Relaxed structures from a DFT study of the etch step (*N)2(*NH)SiBr + HF(g) + H2O(g) → (*N)2SiBrF···*NH2 + H2O(g) (HF adding across the Si-N back bond (to *NH), with H2O as the proton's relay) on β-Si3N4(0001) with 6.0 NH2 and 6.0 NH per nm²

They can include metastable forms, forms that only their symmetry keeps from distorting, and reference structures, such as a clean host or a free molecule. Many lattices were held, and may come from another functional. Learned potentials proposed many of the starting structures, and made any amorphous part.

A slab (1 Br, 1 F, 46 H, 68 N, 1 O and 45 Si atoms), relaxed in r2SCAN+rVV10 with the first 60 atoms held:
162
Lattice="13.1581 0 0 -6.5791 11.3953 0 0 0 25" pbc="T T F"
H 10.907 0.976 6
H 6.859 1.361 6
H 1.971 1.461 6
H 4.328 4.775 6
H 0.28 5.159 6
H 8.55 5.26 6
H -2.251 8.573 6
H 6.859 8.958 6
H 1.971 9.058 6
H 4.546 1.866 6.36
H -0.657 2.727 6.36
H 9.269 3.005 6.359
H -2.033 5.664 6.36
H 5.922 6.525 6.36
H 2.689 6.803 6.359
H 4.546 9.463 6.36
H -0.657 10.323 6.36
H -3.89 10.602 6.359
N 8.772 0 7.197
Si 10.487 0.212 7.197
Si 7.731 1.379 7.197
Si 1.52 2.207 7.197
N -0.203 2.392 7.197
N 4.609 2.426 7.197
N 8.752 2.779 7.197
N 2.193 3.798 7.197
Si 3.908 4.011 7.197
Si 1.152 5.177 7.197
Si 8.099 6.006 7.197
N -1.97 6.225 7.197
N 6.376 6.191 7.197
N 2.173 6.577 7.197
N -4.386 7.597 7.197
Si -2.672 7.809 7.197
Si 7.731 8.975 7.197
Si 1.52 9.804 7.197
N -0.203 9.989 7.197
N 4.609 10.023 7.197
N -4.406 10.375 7.197
N 4.386 0 8.649
N 10.985 1.02 8.649
N 1.97 1.372 8.649
N 6.783 1.406 8.649
Si 5.059 1.591 8.649
Si -1.152 2.42 8.649
Si 9.251 3.586 8.649
N -2.193 3.799 8.649
N 4.406 4.818 8.649
N 0.203 5.205 8.649
N 8.549 5.171 8.649
Si -1.52 5.389 8.649
Si 5.427 6.218 8.649
Si 2.672 7.384 8.649
N 4.386 7.597 8.649
N -2.173 8.617 8.649
N 1.97 8.969 8.649
N 6.782 9.003 8.649
Si 5.059 9.188 8.649
Si -1.152 10.017 8.649
Si -3.908 11.183 8.649
N 8.773 -0.001 10.129
Si 10.493 0.198 10.101
Si 7.739 1.388 10.102
Si 1.508 2.212 10.096
N -0.217 2.388 10.099
N 4.613 2.412 10.096
N 8.761 2.79 10.093
N 2.19 3.8 10.129
Si 3.914 4.002 10.104
Si 1.157 5.193 10.102
Si 8.085 6.007 10.101
N -1.965 6.21 10.091
N 6.361 6.188 10.093
N 2.179 6.593 10.094
N -4.385 7.597 10.129
Si -2.665 7.798 10.102
Si 7.738 8.985 10.102
Si 1.505 9.804 10.103
N -0.219 9.989 10.094
N 4.62 10.011 10.093
N -4.403 10.394 10.092
N 4.388 0.001 11.647
N 10.99 0.999 11.558
N 1.959 1.379 11.564
N 6.797 1.416 11.555
Si 5.079 1.587 11.554
Si -1.173 2.403 11.552
Si 9.24 3.601 11.554
N 10.963 3.795 11.647
N 4.408 4.802 11.555
N 0.207 5.225 11.558
N 8.53 5.173 11.553
Si -1.516 5.386 11.552
Si 5.417 6.204 11.556
Si 2.676 7.407 11.551
N 4.391 7.598 11.638
N -2.161 8.594 11.556
N 1.952 8.975 11.556
N 6.795 9.007 11.55
Si 5.08 9.184 11.554
Si -1.161 10.003 11.558
Si -3.907 11.187 11.556
N -0.158 2.428 12.942
N 4.569 2.469 12.928
N 8.751 2.724 12.935
N -2.042 6.239 12.935
N 6.418 6.207 12.938
N 2.197 6.53 12.932
N -0.154 10.014 12.937
N 4.566 10.05 12.933
N -4.405 10.301 12.911
Si 10.477 0.222 13.024
Si 7.724 1.362 13.021
Si 1.528 2.262 12.973
Si 3.91 4.041 13.036
Si 1.149 5.19 13.009
Si 8.11 6.003 13.02
Si -2.69 7.827 13.021
Si 7.718 8.954 13.019
Si 1.541 9.803 13.025
N 2.194 3.819 13.15
N 8.771 0 13.183
N 8.766 7.59 13.178
H 9.503 2.692 13.624
H -2.519 5.611 13.588
H 2.963 6.47 13.606
H 6.074 6.876 13.629
H 4.172 9.416 13.628
H -0.512 10.667 13.634
H 4.378 1.858 13.715
H -0.545 3.031 13.664
H -3.722 10.339 13.664
H -0.617 5.876 14.323
N 10.925 1.122 14.43
N 6.732 1.31 14.436
N 4.308 4.915 14.446
N 8.687 5.171 14.42
N -2.234 8.712 14.428
N 6.719 8.881 14.424
N 2.109 8.978 14.426
N 0.177 5.248 14.457
H 11.911 1.228 14.627
H 8.369 4.224 14.57
H 1.835 8.017 14.576
H -1.251 8.897 14.573
H 6.089 9.657 14.575
H 6.174 2.124 14.657
H 5.263 5.16 14.654
Br 2.047 1.233 14.966
H 0.767 5.638 15.193
H 10.425 0.857 15.27
H 7.211 0.977 15.263
H 3.728 4.806 15.271
H 8.652 5.711 15.275
H -2.682 8.411 15.283
H 7.228 8.668 15.273
H 2.102 9.505 15.288
H 0.042 3.965 15.802
H 0.76 2.714 16.352
O 0.351 3.545 16.645
F 2.232 5.158 16.71
H 1.527 4.475 16.799

A slab (1 Br, 1 F, 46 H, 68 N, 1 O and 45 Si atoms), relaxed in r2SCAN+rVV10 with the first 60 atoms held:
162
Lattice="13.1581 0 0 -6.5791 11.3953 0 0 0 25" pbc="T T F"
H 10.907 0.976 6
H 6.859 1.361 6
H 1.971 1.461 6
H 4.328 4.775 6
H 0.28 5.159 6
H 8.55 5.26 6
H -2.251 8.573 6
H 6.859 8.958 6
H 1.971 9.058 6
H 4.546 1.866 6.36
H -0.657 2.727 6.36
H 9.269 3.005 6.359
H -2.033 5.664 6.36
H 5.922 6.525 6.36
H 2.689 6.803 6.359
H 4.546 9.463 6.36
H -0.657 10.323 6.36
H -3.89 10.602 6.359
N 8.772 0 7.197
Si 10.487 0.212 7.197
Si 7.731 1.379 7.197
Si 1.52 2.207 7.197
N -0.203 2.392 7.197
N 4.609 2.426 7.197
N 8.752 2.779 7.197
N 2.193 3.798 7.197
Si 3.908 4.011 7.197
Si 1.152 5.177 7.197
Si 8.099 6.006 7.197
N -1.97 6.225 7.197
N 6.376 6.191 7.197
N 2.173 6.577 7.197
N -4.386 7.597 7.197
Si -2.672 7.809 7.197
Si 7.731 8.975 7.197
Si 1.52 9.804 7.197
N -0.203 9.989 7.197
N 4.609 10.023 7.197
N -4.406 10.375 7.197
N 4.386 0 8.649
N 10.985 1.02 8.649
N 1.97 1.372 8.649
N 6.783 1.406 8.649
Si 5.059 1.591 8.649
Si -1.152 2.42 8.649
Si 9.251 3.586 8.649
N -2.193 3.799 8.649
N 4.406 4.818 8.649
N 0.203 5.205 8.649
N 8.549 5.171 8.649
Si -1.52 5.389 8.649
Si 5.427 6.218 8.649
Si 2.672 7.384 8.649
N 4.386 7.597 8.649
N -2.173 8.617 8.649
N 1.97 8.969 8.649
N 6.782 9.003 8.649
Si 5.059 9.188 8.649
Si -1.152 10.017 8.649
Si -3.908 11.183 8.649
Si 10.491 0.197 10.097
Si 7.737 1.383 10.103
Si 1.508 2.211 10.097
N -0.218 2.389 10.097
N 4.616 2.413 10.097
N 8.76 2.789 10.097
N 2.192 3.799 10.125
Si 3.915 4 10.1
Si 1.16 5.192 10.099
Si 8.087 6.012 10.1
N -1.964 6.212 10.093
N 6.361 6.189 10.094
N 2.181 6.592 10.095
N -4.385 7.601 10.127
Si -2.665 7.8 10.103
Si 7.736 8.987 10.103
Si 1.504 9.804 10.102
N -0.22 9.989 10.094
N 4.621 10.01 10.096
N -4.405 10.394 10.094
N 2.195 11.393 10.122
Si -1.173 2.408 11.549
Si 9.243 3.608 11.55
N 4.384 0.001 11.647
N 10.986 1.004 11.551
N 1.958 1.377 11.564
N 6.798 1.402 11.554
Si 5.083 1.583 11.554
N 4.409 4.804 11.551
N 0.213 5.219 11.55
N 8.542 5.186 11.554
Si -1.506 5.392 11.554
Si 5.415 6.208 11.554
Si 2.666 7.407 11.556
N 4.385 7.597 11.647
N -2.168 8.599 11.555
N 1.952 8.977 11.555
N 6.794 9.003 11.555
Si 5.077 9.182 11.559
Si -1.163 10.005 11.558
Si -3.91 11.187 11.558
N -2.194 3.802 11.651
N -0.163 2.433 12.94
N 4.575 2.464 12.928
N 8.718 2.741 12.923
N 6.416 6.205 12.94
N -2.01 6.259 12.936
N 2.168 6.533 12.937
N -0.159 10.014 12.936
N 4.571 10.05 12.942
N -4.42 10.315 12.921
Si 10.462 0.211 13.004
Si 7.713 1.362 13.034
Si 1.524 2.254 12.977
Si 3.906 4.032 13.017
Si 1.141 5.177 13.011
Si 8.111 6.013 13.015
Si -2.681 7.834 13.027
Si 7.717 8.957 13.024
Si 1.535 9.802 13.027
N 2.196 3.812 13.136
N 8.767 0.005 13.156
N -4.384 7.594 13.181
H -0.478 3.14 13.609
H -2.371 5.622 13.643
H 2.914 6.499 13.633
H 6.085 6.894 13.62
H 4.153 9.423 13.635
H -0.518 10.658 13.641
H 4.37 1.849 13.71
H -3.75 10.376 13.684
H 9.169 3.08 13.762
H 12.036 1.161 14.412
N 4.312 4.916 14.437
N 0.15 5.064 14.423
N -2.239 8.716 14.436
N 6.72 8.861 14.428
N 2.098 8.986 14.429
N 11.041 0.949 14.485
N 6.77 1.306 14.463
N 8.626 5.17 14.451
H 5.279 5.159 14.593
H -0.471 5.838 14.618
H 1.789 8.034 14.563
H -1.265 8.914 14.614
H 6.058 9.605 14.598
H 10.581 1.821 14.727
H 6.167 2.072 14.718
H 8.045 4.388 14.731
Br 2.01 1.304 15.001
H 8.725 5.799 15.239
H 7.191 0.853 15.269
H 3.861 4.592 15.283
H 0.653 4.777 15.254
H -2.737 8.483 15.284
H 7.224 8.635 15.276
H 1.991 9.527 15.28
H 10.785 0.021 15.809
O 3.954 10.866 16.637
H 2.509 11.025 16.728
F 1.521 11.093 16.677
H 4.428 11.256 17.378

A slab (1 Br, 1 F, 44 H, 68 N and 45 Si atoms), relaxed in r2SCAN+rVV10 with the first 60 atoms held:
159
Lattice="13.1581 0 0 -6.5791 11.3953 0 0 0 25" pbc="T T F"
H 10.907 0.976 6
H 6.859 1.361 6
H 1.971 1.461 6
H 4.328 4.775 6
H 0.28 5.159 6
H 8.55 5.26 6
H -2.251 8.573 6
H 6.859 8.958 6
H 1.971 9.058 6
H 4.546 1.866 6.36
H -0.657 2.727 6.36
H 9.269 3.005 6.359
H -2.033 5.664 6.36
H 5.922 6.525 6.36
H 2.689 6.803 6.359
H 4.546 9.463 6.36
H -0.657 10.323 6.36
H -3.89 10.602 6.359
N 8.772 0 7.197
Si 10.487 0.212 7.197
Si 7.731 1.379 7.197
Si 1.52 2.207 7.197
N -0.203 2.392 7.197
N 4.609 2.426 7.197
N 8.752 2.779 7.197
N 2.193 3.798 7.197
Si 3.908 4.011 7.197
Si 1.152 5.177 7.197
Si 8.099 6.006 7.197
N -1.97 6.225 7.197
N 6.376 6.191 7.197
N 2.173 6.577 7.197
N -4.386 7.597 7.197
Si -2.672 7.809 7.197
Si 7.731 8.975 7.197
Si 1.52 9.804 7.197
N -0.203 9.989 7.197
N 4.609 10.023 7.197
N -4.406 10.375 7.197
N 4.386 0 8.649
N 10.985 1.02 8.649
N 1.97 1.372 8.649
N 6.783 1.406 8.649
Si 5.059 1.591 8.649
Si -1.152 2.42 8.649
Si 9.251 3.586 8.649
N -2.193 3.799 8.649
N 4.406 4.818 8.649
N 0.203 5.205 8.649
N 8.549 5.171 8.649
Si -1.52 5.389 8.649
Si 5.427 6.218 8.649
Si 2.672 7.384 8.649
N 4.386 7.597 8.649
N -2.173 8.617 8.649
N 1.97 8.969 8.649
N 6.782 9.003 8.649
Si 5.059 9.188 8.649
Si -1.152 10.017 8.649
Si -3.908 11.183 8.649
N 8.774 0.001 10.126
Si 10.49 0.19 10.096
Si 7.731 1.388 10.112
Si 1.521 2.214 10.086
N -0.21 2.401 10.095
N 4.617 2.411 10.101
N 8.767 2.786 10.093
N 2.198 3.801 10.12
Si 3.924 3.996 10.104
Si 1.168 5.192 10.094
Si 8.081 6.013 10.1
N -1.958 6.223 10.081
N 6.353 6.185 10.099
N 2.179 6.597 10.101
N 8.767 7.599 10.112
Si -2.672 7.807 10.107
Si 7.733 8.986 10.105
Si 1.5 9.805 10.106
N -0.222 9.988 10.1
N 4.62 10.007 10.099
N -4.408 10.391 10.098
N 1.937 1.375 11.543
Si -1.211 2.424 11.493
Si 9.244 3.622 11.535
N 0.219 5.194 11.547
Si -1.501 5.4 11.529
N 11.006 0.996 11.558
N 6.801 1.425 11.569
Si 5.08 1.575 11.567
N -2.188 3.815 11.601
N 4.401 4.794 11.567
N 8.533 5.187 11.552
Si 5.412 6.2 11.566
Si 2.663 7.418 11.564
N -2.18 8.593 11.563
N 1.943 8.984 11.566
N 6.797 9.012 11.561
Si 5.082 9.181 11.566
Si -1.178 9.999 11.564
Si -3.908 11.183 11.565
N -2.2 11.393 11.609
N 4.383 7.596 11.655
N 4.502 2.414 12.938
N 8.812 2.725 12.901
N -2.016 6.228 12.91
N -0.186 10.026 12.946
N 4.555 10.045 12.949
Si 10.439 0.205 13.007
Si 1.574 2.23 12.966
N -0.21 2.446 12.993
Si 3.896 4.002 13.028
Si 1.143 5.193 13.009
Si 8.114 6.025 13.019
N 6.414 6.198 12.952
N 2.164 6.545 12.952
Si 7.736 8.973 13.033
Si 1.497 9.819 13.033
N -4.425 10.351 12.952
N 8.749 0.009 13.144
Si 7.739 1.407 13.057
N 2.168 3.804 13.141
N -4.384 7.606 13.129
Si -2.672 7.804 13.052
H -0.391 3.34 13.502
H -0.717 1.752 13.645
H -2.377 5.592 13.617
H 2.913 6.494 13.645
H 6.096 6.898 13.629
H 4.112 9.409 13.617
H 4.408 1.807 13.764
H 9.121 3.164 13.76
H -0.674 10.407 13.763
H -3.93 10.646 13.802
F 1.799 1.393 14.287
N 11.139 1.003 14.402
N 4.298 4.891 14.443
N 0.114 5.022 14.386
N 8.655 5.195 14.446
N 6.741 8.854 14.435
N 2.072 9.018 14.449
N 6.982 1.664 14.555
H 6.36 2.465 14.572
H 5.265 5.165 14.555
H -0.564 5.749 14.576
H 1.765 8.068 14.606
N -2.127 8.349 14.565
H 6.068 9.592 14.585
H -1.118 8.392 14.655
H 8.064 4.467 14.83
H 10.552 1.686 14.868
H 6.472 0.916 15.028
H -2.486 9.204 14.993
H 11.479 0.354 15.102
H 0.59 4.734 15.232
H 8.923 5.833 15.188
H 3.932 4.492 15.3
H 7.262 8.67 15.285
H 1.959 9.572 15.291
Br 4.33 0.071 15.627

A slab (1 Br, 1 F, 44 H, 68 N and 45 Si atoms), relaxed in r2SCAN+rVV10 with the first 60 atoms held:
159
Lattice="13.1581 0 0 -6.5791 11.3953 0 0 0 25" pbc="T T F"
H 10.907 0.976 6
H 6.859 1.361 6
H 1.971 1.461 6
H 4.328 4.775 6
H 0.28 5.159 6
H 8.55 5.26 6
H -2.251 8.573 6
H 6.859 8.958 6
H 1.971 9.058 6
H 4.546 1.866 6.36
H -0.657 2.727 6.36
H 9.269 3.005 6.359
H -2.033 5.664 6.36
H 5.922 6.525 6.36
H 2.689 6.803 6.359
H 4.546 9.463 6.36
H -0.657 10.323 6.36
H -3.89 10.602 6.359
N 8.772 0 7.197
Si 10.487 0.212 7.197
Si 7.731 1.379 7.197
Si 1.52 2.207 7.197
N -0.203 2.392 7.197
N 4.609 2.426 7.197
N 8.752 2.779 7.197
N 2.193 3.798 7.197
Si 3.908 4.011 7.197
Si 1.152 5.177 7.197
Si 8.099 6.006 7.197
N -1.97 6.225 7.197
N 6.376 6.191 7.197
N 2.173 6.577 7.197
N -4.386 7.597 7.197
Si -2.672 7.809 7.197
Si 7.731 8.975 7.197
Si 1.52 9.804 7.197
N -0.203 9.989 7.197
N 4.609 10.023 7.197
N -4.406 10.375 7.197
N 4.386 0 8.649
N 10.985 1.02 8.649
N 1.97 1.372 8.649
N 6.783 1.406 8.649
Si 5.059 1.591 8.649
Si -1.152 2.42 8.649
Si 9.251 3.586 8.649
N -2.193 3.799 8.649
N 4.406 4.818 8.649
N 0.203 5.205 8.649
N 8.549 5.171 8.649
Si -1.52 5.389 8.649
Si 5.427 6.218 8.649
Si 2.672 7.384 8.649
N 4.386 7.597 8.649
N -2.173 8.617 8.649
N 1.97 8.969 8.649
N 6.782 9.003 8.649
Si 5.059 9.188 8.649
Si -1.152 10.017 8.649
Si -3.908 11.183 8.649
N 8.775 0.001 10.126
Si 10.491 0.195 10.096
Si 7.73 1.387 10.112
Si 1.522 2.218 10.083
N -0.211 2.407 10.096
N 4.615 2.41 10.102
N 8.765 2.788 10.102
N 2.196 3.803 10.114
Si 3.921 3.999 10.103
Si 1.163 5.191 10.096
Si 8.084 6.01 10.103
N -1.96 6.219 10.088
N 6.36 6.188 10.093
N 2.175 6.595 10.098
N -4.386 7.596 10.12
Si -2.668 7.805 10.106
Si 7.735 8.98 10.102
Si 1.503 9.804 10.102
N -0.22 9.988 10.095
N 4.623 10.012 10.097
N -4.402 10.385 10.096
N 1.95 1.377 11.531
Si -1.202 2.434 11.501
N 4.395 4.811 11.55
N 0.213 5.192 11.55
Si -1.505 5.407 11.546
N 11.009 1.007 11.557
N 6.793 1.407 11.565
Si 5.072 1.585 11.577
Si 9.232 3.613 11.558
N -2.196 3.817 11.635
N 8.538 5.189 11.56
Si 5.412 6.205 11.555
Si 2.667 7.406 11.561
N 4.384 7.599 11.647
N -2.175 8.6 11.558
N 1.952 8.975 11.553
N 6.795 8.997 11.551
Si 5.082 9.18 11.559
Si -1.168 10.002 11.561
Si -3.908 11.185 11.556
N -2.197 11.393 11.639
N 4.524 2.451 12.935
N 8.757 2.726 12.931
N 6.418 6.217 12.932
N -2.006 6.264 12.925
N -0.162 10.011 12.94
N 4.575 10.049 12.945
N -4.458 10.349 12.931
Si 10.457 0.207 13.002
Si 7.715 1.374 13.049
Si 1.604 2.231 12.961
N -0.186 2.438 12.995
Si 3.906 4.039 13.032
Si 1.148 5.188 13.01
Si 8.11 6.025 13.024
N 2.164 6.544 12.951
Si -2.679 7.837 13.049
Si 7.718 8.961 13.027
Si 1.531 9.808 13.016
N 8.77 0.004 13.129
N 2.177 3.805 13.118
N -4.383 7.607 13.157
H -0.369 3.326 13.517
H -0.68 1.733 13.637
H 2.922 6.457 13.637
H 6.075 6.886 13.623
H 4.124 9.411 13.607
H -0.504 10.684 13.629
H -2.321 5.632 13.657
H 4.448 1.952 13.832
H 9.021 3.205 13.786
H -4.053 10.693 13.794
F 1.848 1.341 14.245
N 11.149 1.006 14.396
N 0.131 5.007 14.395
N 4.272 4.966 14.425
N 6.732 8.858 14.43
N 2.124 9.009 14.423
N 6.823 1.281 14.484
H 5.249 5.219 14.504
N 8.604 5.18 14.461
N -2.176 8.526 14.524
H -0.503 5.762 14.621
H 1.836 8.056 14.596
H -1.239 8.893 14.602
H 6.056 9.586 14.603
H 10.603 1.746 14.823
H 7.932 4.525 14.848
H 6.079 1.864 14.872
H 11.458 0.374 15.125
H -2.817 9.039 15.108
H 7.233 0.742 15.234
H 0.638 4.704 15.221
H 8.899 5.807 15.2
H 4.036 4.404 15.255
H 7.205 8.578 15.279
H 2.09 9.559 15.272
Br 4.239 2.193 16.332

A slab (1 Br, 1 F, 44 H, 68 N and 45 Si atoms), relaxed in r2SCAN+rVV10 with the first 60 atoms held:
159
Lattice="13.1581 0 0 -6.5791 11.3953 0 0 0 25" pbc="T T F"
H 10.907 0.976 6
H 6.859 1.361 6
H 1.971 1.461 6
H 4.328 4.775 6
H 0.28 5.159 6
H 8.55 5.26 6
H -2.251 8.573 6
H 6.859 8.958 6
H 1.971 9.058 6
H 4.546 1.866 6.36
H -0.657 2.727 6.36
H 9.269 3.005 6.359
H -2.033 5.664 6.36
H 5.922 6.525 6.36
H 2.689 6.803 6.359
H 4.546 9.463 6.36
H -0.657 10.323 6.36
H -3.89 10.602 6.359
N 8.772 0 7.197
Si 10.487 0.212 7.197
Si 7.731 1.379 7.197
Si 1.52 2.207 7.197
N -0.203 2.392 7.197
N 4.609 2.426 7.197
N 8.752 2.779 7.197
N 2.193 3.798 7.197
Si 3.908 4.011 7.197
Si 1.152 5.177 7.197
Si 8.099 6.006 7.197
N -1.97 6.225 7.197
N 6.376 6.191 7.197
N 2.173 6.577 7.197
N -4.386 7.597 7.197
Si -2.672 7.809 7.197
Si 7.731 8.975 7.197
Si 1.52 9.804 7.197
N -0.203 9.989 7.197
N 4.609 10.023 7.197
N -4.406 10.375 7.197
N 4.386 0 8.649
N 10.985 1.02 8.649
N 1.97 1.372 8.649
N 6.783 1.406 8.649
Si 5.059 1.591 8.649
Si -1.152 2.42 8.649
Si 9.251 3.586 8.649
N -2.193 3.799 8.649
N 4.406 4.818 8.649
N 0.203 5.205 8.649
N 8.549 5.171 8.649
Si -1.52 5.389 8.649
Si 5.427 6.218 8.649
Si 2.672 7.384 8.649
N 4.386 7.597 8.649
N -2.173 8.617 8.649
N 1.97 8.969 8.649
N 6.782 9.003 8.649
Si 5.059 9.188 8.649
Si -1.152 10.017 8.649
Si -3.908 11.183 8.649
N 8.774 0 10.125
Si 10.49 0.19 10.096
Si 7.731 1.387 10.111
Si 1.521 2.214 10.086
N -0.21 2.401 10.095
N 4.617 2.41 10.101
N 8.766 2.786 10.093
N 2.199 3.8 10.119
Si 3.924 3.996 10.104
Si 1.168 5.192 10.094
Si 8.081 6.013 10.1
N -1.958 6.223 10.081
N 6.353 6.184 10.099
N 2.179 6.597 10.101
N 8.767 7.599 10.111
Si -2.672 7.807 10.107
Si 7.733 8.985 10.105
Si 1.5 9.805 10.106
N -0.221 9.988 10.099
N 4.62 10.007 10.099
N -4.407 10.391 10.098
N 1.937 1.375 11.543
Si -1.211 2.423 11.493
Si 9.243 3.621 11.535
N 0.219 5.193 11.546
Si -1.502 5.399 11.529
N 11.008 0.994 11.559
N 6.801 1.424 11.569
Si 5.08 1.574 11.567
N -2.189 3.814 11.602
N 4.401 4.793 11.566
N 8.533 5.187 11.551
Si 5.412 6.199 11.567
Si 2.663 7.417 11.564
N -2.18 8.593 11.563
N 1.943 8.984 11.566
N 6.797 9.011 11.561
Si 5.083 9.179 11.565
Si -1.177 9.999 11.564
Si -3.908 11.183 11.565
N -2.199 11.393 11.609
N 4.383 7.595 11.655
N 4.501 2.414 12.939
N 8.808 2.726 12.902
N -2.015 6.227 12.909
N -0.185 10.025 12.946
N 4.556 10.042 12.95
Si 10.442 0.203 13.007
Si 1.575 2.23 12.966
N -0.21 2.445 12.994
Si 3.895 4.002 13.027
Si 1.143 5.193 13.009
Si 8.116 6.025 13.019
N 6.415 6.197 12.951
N 2.163 6.546 12.952
Si 7.737 8.973 13.032
Si 1.498 9.818 13.033
N -4.425 10.351 12.952
N 8.75 0.008 13.142
Si 7.739 1.405 13.056
N 2.167 3.804 13.141
N -4.383 7.606 13.128
Si -2.671 7.803 13.052
H -0.391 3.341 13.502
H -0.715 1.752 13.645
H -2.378 5.591 13.615
H 2.914 6.491 13.643
H 6.097 6.894 13.629
H 4.109 9.408 13.616
H 4.407 1.806 13.765
H 9.128 3.156 13.761
H -0.674 10.403 13.764
H -3.931 10.645 13.802
F 1.801 1.393 14.286
N 11.141 0.998 14.403
N 4.297 4.894 14.441
N 0.113 5.02 14.386
N 8.66 5.199 14.446
N 6.745 8.855 14.437
N 2.071 9.02 14.451
N 6.98 1.655 14.554
H 6.36 2.457 14.577
H 5.264 5.163 14.559
H -0.565 5.746 14.578
H 1.769 8.069 14.608
N -2.125 8.342 14.567
H 6.066 9.588 14.584
H -1.117 8.38 14.657
H 8.075 4.467 14.831
H 10.555 1.678 14.875
H 6.472 0.906 15.026
H -2.48 9.2 14.994
H 11.485 0.346 15.099
H 0.588 4.727 15.231
H 8.927 5.838 15.186
H 3.918 4.512 15.299
H 7.274 8.683 15.284
H 1.957 9.574 15.293
Br 4.324 0.061 15.63
